Relaxed structures: Fd-3m MgAl2O4(110) on P-4m2 CdZnTe2(100) [zincblende (110)]

2 cells of MgAl2O4(110) on 3 of CdZnTe2(100), with [001] along [011]; the film is strained by −3.1% and −4.8% in the plane and +2.7% along its normal. The learned potential PET-MAD placed the film on the substrate, for up to three pairs of terminations. DFT then relaxed up to 6 Å on each side of the interface, with the rest of the substrate held and the rest of the film rigid, and the same atoms of each slab alone.

The interface (56 Al, 15 Cd, 28 Mg, 112 O, 30 Te and 15 Zn atoms), relaxed in r2SCAN+rVV10:
256
Lattice="4.4305 6.3806 0 -8.861 6.3806 0 0 0 56" pbc="T T F"
Te -2.219 4.465 6.838
Te 2.211 4.465 6.838
Te -2.219 10.846 6.838
Cd -4.434 5.92 7.557
Cd -0.004 5.92 7.557
Cd -4.434 12.3 7.557
Zn -2.218 3.23 9.144
Zn 2.213 3.23 9.144
Zn -2.218 9.61 9.144
Te -0.003 1.747 9.203
Te -4.434 8.128 9.203
Te -0.003 8.128 9.203
Cd 0 0 11.407
Te -2.215 4.653 11.407
Te 2.215 4.653 11.407
Cd -4.43 6.381 11.407
Cd 0 6.381 11.407
Te -2.215 11.034 11.407
Te 0 1.727 13.622
Zn -2.215 3.19 13.622
Zn 2.215 3.19 13.622
Te -4.431 8.108 13.622
Te 0 8.108 13.622
Zn -2.215 9.571 13.622
Cd 0 0 15.837
Te -2.215 4.653 15.837
Te 2.215 4.653 15.837
Cd -4.43 6.381 15.837
Cd 0 6.381 15.837
Te -2.215 11.034 15.837
Te 0 1.727 18.053
Zn -2.215 3.19 18.053
Zn 2.215 3.19 18.053
Te -4.431 8.108 18.053
Te 0 8.108 18.053
Zn -2.215 9.571 18.053
Cd 0 0 20.268
Te -2.215 4.653 20.268
Te 2.215 4.653 20.268
Cd -4.43 6.381 20.268
Cd 0 6.381 20.268
Te -2.215 11.034 20.268
Zn 2.197 3.189 22.438
Te -4.449 8.098 22.445
Te 0.004 1.712 22.493
Zn -2.222 3.176 22.486
Te -0.032 8.103 22.511
Zn -2.239 9.563 22.484
Te 2.087 4.925 24.466
Cd -4.387 6.177 24.529
Cd -8.781 6.345 24.7
Te -2.206 10.976 24.736
Te -2.165 4.54 24.761
Cd -0.209 6.587 24.889
Zn 1.943 2.945 26.038
Te -4.607 8.25 26.371
Zn -2.287 9.449 26.942
Te 0.117 1.503 27.042
Zn -2.224 3.007 26.958
Te -0.114 8.062 27.25
O -1.542 3.936 28.511
O -4.36 5.839 28.711
Al 0.038 4.621 28.937
O 1.395 5.785 28.873
Al -4.06 7.546 28.872
O -3.003 9.208 28.869
Mg -2.732 5.175 29.82
Mg -1.249 2.378 30.005
O 0.789 3.447 29.988
Mg -5.669 5.27 29.991
Mg -7.104 8.204 29.986
O -5.159 8.462 30.003
O -0.637 0.563 30.196
Al 2.593 5.712 30.168
O -0.734 9.886 30.248
Al -4.014 10.099 30.153
O -3.134 11.662 30.153
O -0.745 5.489 30.281
Al 0.366 6.915 30.315
O -2.933 7.136 30.267
O 1.354 8.348 30.28
Al -1.908 8.622 30.343
O -5.303 10.924 31.115
O 1.378 5.9 31.474
Al -8.486 6.135 31.514
O -0.739 7.778 31.464
O -3.181 9.246 31.511
Al 0.237 4.433 31.645
Al 0.377 9.295 31.553
O -3.049 4.453 31.722
O -5.198 6.17 31.735
Al -4.137 7.661 31.657
O -0.832 2.959 31.833
O -7.464 7.634 31.782
O 1.258 3.699 33.042
Al -4.138 5.276 33.03
O 3.774 6.812 33.031
Mg -5.72 10.182 32.969
O -3.133 11.806 33.032
Al 0.276 2.084 33.056
O -3.116 2.25 33.093
O -5.074 3.675 33.069
Al -1.943 3.699 33.075
O -0.73 5.144 33.093
Al -6.352 6.886 33.06
O -3.192 6.911 33.085
Mg -1.325 6.92 33.071
Mg 1.906 6.857 33.084
O -5.178 8.355 33.06
Mg -2.495 10.05 33.112
O -0.771 2.962 34.349
O -3.086 4.415 34.35
O -5.202 6.153 34.349
O -7.517 7.605 34.35
Al 0.286 4.486 34.526
Al -4.145 7.676 34.526
Al 0.286 9.271 34.527
Al -4.145 12.462 34.527
O 1.345 6.009 34.703
O -0.772 7.747 34.703
O -3.086 9.2 34.703
O -5.202 10.938 34.703
Mg -1.319 2.146 35.99
O 1.313 3.833 35.99
Mg -2.538 5.23 35.99
Mg -5.749 5.337 35.99
O -0.666 5.257 35.99
Al 2.501 5.283 35.99
O 3.689 6.734 35.989
Al 0.287 6.879 35.989
O -3.118 7.023 35.99
Mg -6.968 8.42 35.99
O -5.097 8.448 35.99
Al -1.929 8.473 35.99
O 1.24 8.502 35.99
O -0.741 9.924 35.989
Al -4.143 10.07 35.989
O -3.191 11.692 35.99
O 1.344 6.01 37.276
O -0.771 7.748 37.276
O -3.086 9.2 37.276
O -5.202 10.938 37.276
Al 0.286 4.486 37.453
Al -4.145 7.676 37.453
Al 0.286 9.271 37.453
Al -4.145 12.462 37.453
O -0.772 2.962 37.63
O -3.086 4.414 37.63
O -5.202 6.152 37.63
O -7.516 7.604 37.63
Al 0.287 2.094 38.916
Al -1.929 3.688 38.917
O 1.24 3.716 38.916
O -0.741 5.138 38.916
Al -4.143 5.284 38.916
Mg 1.893 6.825 38.916
Al -6.36 6.878 38.917
O -3.191 6.906 38.916
Mg -1.319 6.932 38.916
O 3.764 6.853 38.916
O -5.172 8.329 38.916
O 1.313 8.618 38.916
Mg -2.538 10.015 38.916
O -0.666 10.043 38.916
Mg -5.749 10.122 38.916
O -3.118 11.808 38.916
O -0.771 2.962 40.202
O -3.086 4.415 40.203
O -5.202 6.153 40.202
O -7.517 7.605 40.203
Al 0.286 4.486 40.379
Al -4.145 7.676 40.379
Al 0.286 9.271 40.38
Al -4.145 12.462 40.38
O 1.345 6.009 40.556
O -0.772 7.747 40.557
O -3.086 9.2 40.556
O -5.202 10.938 40.557
Mg -1.319 2.146 41.843
O 1.313 3.833 41.843
Mg -2.538 5.23 41.843
Mg -5.749 5.337 41.843
O -0.666 5.257 41.843
Al 2.501 5.283 41.843
O 3.689 6.734 41.842
Al 0.287 6.879 41.843
O -3.118 7.023 41.843
Mg -6.968 8.42 41.843
O -5.097 8.448 41.843
Al -1.929 8.473 41.843
O 1.24 8.502 41.843
O -0.741 9.924 41.842
Al -4.143 10.07 41.843
O -3.191 11.692 41.843
O 1.344 6.01 43.129
O -0.771 7.748 43.129
O -3.086 9.2 43.129
O -5.202 10.938 43.129
Al 0.286 4.486 43.306
Al -4.145 7.676 43.306
Al 0.286 9.271 43.306
Al -4.145 12.462 43.306
O -0.772 2.962 43.483
O -3.086 4.414 43.483
O -5.202 6.152 43.483
O -7.516 7.604 43.483
O 1.273 3.703 44.689
O -0.754 5.14 44.739
O -3.157 6.893 44.689
Mg 1.925 6.889 44.722
O -5.185 8.33 44.739
Mg -2.506 10.079 44.722
Al 0.278 2.071 44.779
O -3.122 2.263 44.788
Al -1.942 3.693 44.792
Al -4.152 5.261 44.779
O -7.552 5.453 44.788
O 3.778 6.845 44.754
Al -6.373 6.884 44.792
Mg -1.276 6.952 44.803
O -0.653 10.035 44.754
Mg -5.707 10.143 44.803
Al 0.335 4.455 46.047
Al -4.095 7.645 46.047
O -0.762 2.999 46.096
O -3.059 4.457 46.1
O -5.192 6.189 46.096
O -7.49 7.647 46.1
O 1.193 6.061 46.289
O -3.238 9.251 46.289
Al 0.337 9.305 46.323
Al -4.094 12.495 46.323
O -0.782 7.756 46.494
O -5.213 10.947 46.494
O 1.4 3.964 47.442
O -3.03 7.154 47.442
Al 2.458 5.497 47.496
O 3.616 6.801 47.528
Al -1.972 8.687 47.496
O -0.815 9.991 47.528
Al 0.346 6.911 47.677
O 1.223 8.465 47.725
Al -4.084 10.101 47.677
O -3.208 11.655 47.725
Mg -1.334 2.169 47.919
Mg -2.864 5.285 47.891
Mg -5.764 5.359 47.919
Mg -7.295 8.475 47.891
O -0.891 5.451 48.043
O -5.321 8.641 48.043
Al 0.355 4.467 48.834
Al -4.076 7.657 48.834
O 1.388 5.933 48.938
O -3.043 9.123 48.938
O 0.018 2.82 49.188
O -4.413 6.011 49.188

The strained slab of Fd-3m MgAl2O4(110) alone (56 Al, 28 Mg and 112 O atoms), relaxed in r2SCAN+rVV10:
196
Lattice="4.4305 6.3806 0 -8.861 6.3806 0 0 0 33.6" pbc="T T F"
O 0.019 2.821 6.509
O -4.412 6.011 6.509
O 1.382 5.93 6.767
O -3.049 9.121 6.767
Al 0.355 4.464 6.869
Al -4.076 7.654 6.869
O -0.891 5.437 7.685
O -5.321 8.627 7.685
Mg -1.339 2.169 7.768
Mg -2.873 5.28 7.808
Mg -5.769 5.359 7.768
Mg -7.303 8.471 7.808
Al 0.343 6.912 8.027
O 1.221 8.464 7.981
Al -4.087 10.102 8.027
O -3.21 11.655 7.981
Al 2.454 5.5 8.207
O 3.609 6.804 8.176
Al -1.977 8.691 8.206
O -0.822 9.995 8.176
O 1.394 3.962 8.265
O -3.036 7.152 8.265
O -0.789 7.756 9.21
O -5.219 10.947 9.21
O 1.191 6.063 9.415
O -3.239 9.253 9.415
Al 0.331 9.306 9.38
Al -4.099 12.496 9.38
O -0.77 2.998 9.61
O -3.068 4.459 9.61
O -5.201 6.188 9.61
O -7.498 7.649 9.61
Al 0.326 4.459 9.652
Al -4.105 7.65 9.652
Al 0.269 2.072 10.93
O -3.129 2.263 10.919
Al -1.948 3.694 10.919
Al -4.162 5.263 10.93
O -7.559 5.453 10.919
Al -6.379 6.885 10.919
Mg -1.287 6.956 10.907
Mg -5.717 10.146 10.907
O 1.262 3.706 11.015
O -0.762 5.143 10.968
O 3.768 6.844 10.953
O -3.168 6.896 11.015
Mg 1.914 6.886 10.99
O -5.192 8.333 10.968
O -0.662 10.034 10.952
Mg -2.517 10.076 10.991
O -0.78 2.963 12.232
O -3.095 4.415 12.233
O -5.21 6.153 12.232
O -7.525 7.606 12.233
Al 0.277 4.486 12.409
Al -4.153 7.677 12.409
Al 0.277 9.272 12.41
Al -4.153 12.462 12.41
O 1.336 6.01 12.586
O -0.78 7.748 12.586
O -3.094 9.2 12.586
O -5.211 10.938 12.586
Mg -1.327 2.147 13.873
O 1.304 3.833 13.873
Mg -2.546 5.231 13.873
Mg -5.758 5.337 13.873
O -0.675 5.258 13.873
Al 2.492 5.283 13.873
O 3.681 6.734 13.872
Al 0.279 6.88 13.873
O -3.127 7.023 13.873
Mg -6.977 8.421 13.873
O -5.106 8.448 13.873
Al -1.938 8.474 13.873
O 1.231 8.502 13.873
O -0.75 9.924 13.872
Al -4.152 10.07 13.873
O -3.2 11.692 13.873
O 1.335 6.01 15.159
O -0.78 7.748 15.159
O -3.095 9.201 15.159
O -5.21 10.939 15.159
Al 0.277 4.486 15.336
Al -4.153 7.677 15.336
Al 0.277 9.272 15.336
Al -4.153 12.462 15.336
O -0.78 2.962 15.513
O -3.094 4.415 15.513
O -5.211 6.153 15.513
O -7.525 7.605 15.513
Al 0.279 2.094 16.799
Al -1.938 3.688 16.8
O 1.231 3.717 16.799
O -0.75 5.139 16.799
Al -4.152 5.285 16.799
Mg 1.884 6.826 16.799
Al -6.369 6.878 16.8
O -3.199 6.907 16.799
Mg -1.327 6.932 16.799
O 3.755 6.853 16.799
O -5.181 8.329 16.799
O 1.304 8.618 16.799
Mg -2.546 10.016 16.799
O -0.675 10.043 16.799
Mg -5.758 10.123 16.799
O -3.127 11.809 16.799
O -0.78 2.963 18.086
O -3.095 4.415 18.086
O -5.21 6.153 18.086
O -7.525 7.606 18.086
Al 0.277 4.486 18.262
Al -4.153 7.677 18.262
Al 0.277 9.272 18.263
Al -4.153 12.462 18.263
O 1.336 6.01 18.439
O -0.78 7.748 18.44
O -3.094 9.2 18.439
O -5.211 10.938 18.44
Mg -1.327 2.147 19.726
O 1.304 3.833 19.726
Mg -2.546 5.231 19.726
Mg -5.758 5.337 19.726
O -0.675 5.258 19.726
Al 2.492 5.283 19.726
O 3.681 6.734 19.726
Al 0.279 6.88 19.726
O -3.127 7.023 19.726
Mg -6.977 8.421 19.726
O -5.106 8.448 19.726
Al -1.938 8.474 19.726
O 1.231 8.502 19.726
O -0.75 9.924 19.726
Al -4.152 10.07 19.726
O -3.2 11.692 19.726
O 1.335 6.01 21.012
O -0.78 7.748 21.012
O -3.095 9.201 21.012
O -5.21 10.939 21.012
Al 0.277 4.486 21.189
Al -4.153 7.677 21.189
Al 0.277 9.272 21.189
Al -4.153 12.462 21.189
O -0.78 2.962 21.366
O -3.094 4.415 21.366
O -5.211 6.153 21.366
O -7.525 7.605 21.366
O 1.264 3.703 22.572
O -0.763 5.14 22.622
O 3.769 6.845 22.637
O -3.166 6.894 22.572
Mg 1.916 6.889 22.605
O -5.194 8.331 22.622
O -0.661 10.035 22.637
Mg -2.515 10.079 22.605
Al 0.269 2.072 22.662
O -3.131 2.264 22.672
Al -1.951 3.694 22.675
Al -4.161 5.262 22.662
O -7.561 5.454 22.672
Al -6.381 6.884 22.675
Mg -1.285 6.953 22.686
Mg -5.715 10.143 22.686
Al 0.327 4.455 23.93
Al -4.104 7.646 23.93
O -0.77 2.999 23.979
O -3.068 4.458 23.983
O -5.201 6.19 23.979
O -7.499 7.648 23.983
O 1.184 6.061 24.172
O -3.247 9.251 24.172
Al 0.328 9.306 24.206
Al -4.102 12.496 24.206
O -0.791 7.757 24.377
O -5.221 10.947 24.377
O 1.392 3.965 25.325
O -3.039 7.155 25.325
Al 2.45 5.497 25.379
O 3.607 6.801 25.411
Al -1.981 8.688 25.379
O -0.823 9.992 25.411
Al 0.338 6.911 25.561
O 1.214 8.466 25.608
Al -4.093 10.102 25.561
O -3.216 11.656 25.608
Mg -1.342 2.169 25.802
Mg -2.873 5.285 25.774
Mg -5.773 5.36 25.802
Mg -7.303 8.476 25.774
O -0.899 5.452 25.926
O -5.33 8.642 25.926
Al 0.346 4.468 26.717
Al -4.084 7.658 26.717
O 1.379 5.933 26.821
O -3.051 9.124 26.821
O 0.009 2.821 27.071
O -4.421 6.011 27.071

The interface (56 Al, 15 Cd, 28 Mg, 112 O, 30 Te and 15 Zn atoms), relaxed in r2SCAN+rVV10:
256
Lattice="4.4305 6.3806 0 -8.861 6.3806 0 0 0 56" pbc="T T F"
Te -0.002 1.645 6.718
Te -4.432 8.025 6.718
Te -0.002 8.025 6.718
Zn -2.219 2.778 7.507
Zn -6.649 9.159 7.507
Zn -2.218 9.159 7.507
Cd 0.002 0.088 9.062
Cd -4.429 6.468 9.062
Cd 0.001 6.468 9.062
Te -2.216 4.718 9.232
Te 2.215 4.718 9.232
Te -2.216 11.098 9.232
Te 0 1.727 11.387
Zn -2.215 3.19 11.387
Zn 2.215 3.19 11.387
Te -4.431 8.108 11.387
Te 0 8.108 11.387
Zn -2.215 9.571 11.387
Cd 0 0 13.602
Te -2.215 4.653 13.602
Te 2.215 4.653 13.602
Cd -4.43 6.381 13.602
Cd 0 6.381 13.602
Te -2.215 11.034 13.602
Te 0 1.727 15.817
Zn -2.215 3.19 15.817
Zn 2.215 3.19 15.817
Te -4.431 8.108 15.817
Te 0 8.108 15.817
Zn -2.215 9.571 15.817
Cd 0 0 18.032
Te -2.215 4.653 18.032
Te 2.215 4.653 18.032
Cd -4.43 6.381 18.032
Cd 0 6.381 18.032
Te -2.215 11.034 18.032
Te 0 1.727 20.248
Zn -2.215 3.19 20.248
Zn 2.215 3.19 20.248
Te -4.431 8.108 20.248
Te 0 8.108 20.248
Zn -2.215 9.571 20.248
Te -2.218 4.658 22.402
Cd -0.008 0.007 22.482
Te 2.189 4.664 22.46
Cd -4.427 6.406 22.465
Cd -0.011 6.389 22.471
Te -2.205 11.042 22.464
Zn -2.171 3.09 24.538
Te -4.499 8.296 24.587
Zn 2.056 3.305 24.739
Te 0.041 8.091 24.703
Zn -2.141 9.577 24.678
Te -0.004 1.619 24.775
Cd -4.701 6.091 26.139
Te -2.247 4.894 26.4
Cd 0.123 6.378 26.893
Cd -4.472 12.447 26.864
Te -2.149 10.74 27.024
Te 2.111 4.494 27.071
O -8.055 6.97 28.661
O -2.032 2.494 28.808
Al -1.712 4.204 28.96
O -0.691 5.848 29.002
O -5.151 8.851 29.01
Al -6.494 7.67 29.066
Mg -0.389 1.821 29.926
Mg -4.769 4.853 30.12
O -2.834 5.093 30.105
O -5.713 6.484 30.085
Mg 1.102 8.305 30.106
Mg -3.362 11.798 30.092
O 1.592 6.531 30.348
Al -1.682 6.745 30.267
O -0.796 8.31 30.267
Al -3.93 8.756 30.281
O -2.723 9.986 30.304
O -0.6 3.776 30.377
O -7.266 8.523 30.429
O -5.191 11.379 30.375
Al 0.411 5.272 30.457
Al -6.153 9.937 30.465
O -2.969 7.576 31.222
O 1.587 4.435 31.584
O -0.858 5.89 31.632
O -5.134 8.93 31.605
Al -1.718 9.162 31.626
Al 2.704 5.947 31.66
O -0.716 1.098 31.832
Al -1.805 4.3 31.765
Al -6.283 7.46 31.763
O -2.864 2.811 31.851
O -5.127 4.278 31.904
O -7.353 5.985 31.937
Al -1.802 1.919 33.145
Mg -3.382 6.826 33.08
O -0.799 8.449 33.147
O -2.749 9.838 33.145
Al -4.016 3.529 33.178
O -0.858 3.553 33.198
Mg 1.009 3.561 33.186
O -2.844 4.997 33.173
Al -6.25 5.109 33.169
O 3.649 5.276 33.2
Al -8.468 6.723 33.183
O -5.266 6.722 33.157
Mg -0.16 6.693 33.227
O 1.691 6.701 33.182
O -7.255 8.166 33.211
Mg -4.614 9.888 33.211
O -0.751 1.057 34.464
O -2.866 2.796 34.463
O -5.181 4.248 34.464
O -7.297 5.986 34.463
Al -1.809 4.319 34.64
Al 2.621 5.914 34.641
Al -6.239 7.509 34.64
Al -1.809 9.104 34.641
O 1.564 4.39 34.817
O -0.75 5.842 34.817
O -2.866 7.58 34.817
O -5.18 9.033 34.817
Mg -0.202 1.873 36.104
O -0.782 3.666 36.104
Mg -4.633 5.063 36.104
O -2.761 5.09 36.104
Al 0.406 5.116 36.104
O 1.594 6.567 36.103
Al -1.807 6.712 36.103
O -5.213 6.856 36.104
O -7.192 8.281 36.104
Al -4.024 8.306 36.104
O -0.855 8.335 36.104
Mg 1.017 8.36 36.104
O -2.836 9.757 36.103
Al -6.238 9.903 36.103
O -5.286 11.525 36.104
Mg -3.414 11.55 36.104
O 1.564 4.391 37.39
O -0.751 5.843 37.39
O -2.866 7.581 37.39
O -5.181 9.033 37.39
Al -1.809 4.319 37.567
Al 2.621 5.914 37.567
Al -6.24 7.509 37.567
Al -1.809 9.104 37.567
O -0.75 1.057 37.744
O -2.866 2.795 37.744
O -5.18 4.247 37.744
O -7.297 5.985 37.744
Al -1.808 1.927 39.03
Al -4.024 3.521 39.031
O -0.855 3.549 39.03
Mg 1.017 3.575 39.03
O -2.836 4.971 39.03
Al -6.238 5.117 39.03
O 3.648 5.261 39.03
Al -8.455 6.711 39.031
O -5.286 6.739 39.03
Mg -0.202 6.658 39.03
O 1.669 6.686 39.03
Mg -3.414 6.765 39.03
O -7.267 8.162 39.03
O -0.782 8.451 39.03
Mg -4.633 9.849 39.03
O -2.761 9.876 39.03
O -0.751 1.057 40.317
O -2.866 2.796 40.316
O -5.181 4.248 40.317
O -7.297 5.986 40.316
Al -1.809 4.319 40.493
Al 2.621 5.914 40.494
Al -6.239 7.509 40.493
Al -1.809 9.104 40.494
O 1.564 4.39 40.671
O -0.75 5.842 40.67
O -2.866 7.58 40.671
O -5.18 9.033 40.67
Mg -0.202 1.873 41.957
O -0.782 3.666 41.957
Mg -4.633 5.063 41.957
O -2.761 5.09 41.957
Al 0.406 5.116 41.957
O 1.594 6.567 41.956
Al -1.807 6.712 41.957
O -5.213 6.856 41.957
O -7.192 8.281 41.957
Al -4.024 8.306 41.957
O -0.855 8.335 41.957
Mg 1.017 8.36 41.957
O -2.836 9.757 41.956
Al -6.238 9.903 41.957
O -5.286 11.525 41.957
Mg -3.414 11.55 41.957
O 1.564 4.391 43.243
O -0.751 5.843 43.243
O -2.866 7.581 43.243
O -5.181 9.033 43.243
Al -1.809 4.319 43.42
Al 2.621 5.914 43.42
Al -6.24 7.509 43.42
Al -1.809 9.104 43.42
O -0.75 1.057 43.597
O -2.866 2.795 43.597
O -5.18 4.247 43.597
O -7.297 5.985 43.597
O -0.822 3.536 44.803
O -5.252 6.726 44.803
Mg -0.17 6.722 44.836
Mg -4.601 9.912 44.836
Al -1.817 1.904 44.893
Al -4.037 3.527 44.906
Mg 1.059 3.595 44.917
O -2.849 4.973 44.853
Al -6.247 5.095 44.893
O 3.644 5.286 44.902
Al -8.467 6.717 44.906
O 1.683 6.678 44.868
Mg -3.371 6.785 44.917
O -7.28 8.163 44.853
O -0.786 8.477 44.902
O -2.748 9.868 44.868
O -0.724 1.1 46.214
O -2.856 2.832 46.21
O -5.154 4.29 46.214
Al -1.759 4.288 46.161
O -7.287 6.022 46.21
Al -6.19 7.478 46.161
O -0.902 5.894 46.403
Al 2.672 5.948 46.437
O -5.333 9.084 46.403
Al -1.758 9.138 46.437
O 1.554 4.399 46.608
O -2.877 7.589 46.608
O -0.694 3.797 47.556
Al 0.363 5.33 47.61
O 1.521 6.634 47.642
O -5.125 6.987 47.556
Al -4.067 8.52 47.61
O -2.909 9.824 47.642
Al -1.748 6.744 47.791
O -0.872 8.298 47.839
Al -6.179 9.934 47.791
O -5.303 11.488 47.839
Mg -0.528 1.927 48.005
Mg -4.959 5.118 48.005
Mg 1.002 8.383 48.033
Mg -3.429 11.573 48.033
O 1.445 2.094 48.157
O -2.986 5.284 48.157
Al -1.74 4.3 48.948
Al -6.17 7.491 48.948
O -0.707 5.766 49.052
O -5.137 8.956 49.052
O -2.077 2.654 49.302
O -6.508 5.844 49.302
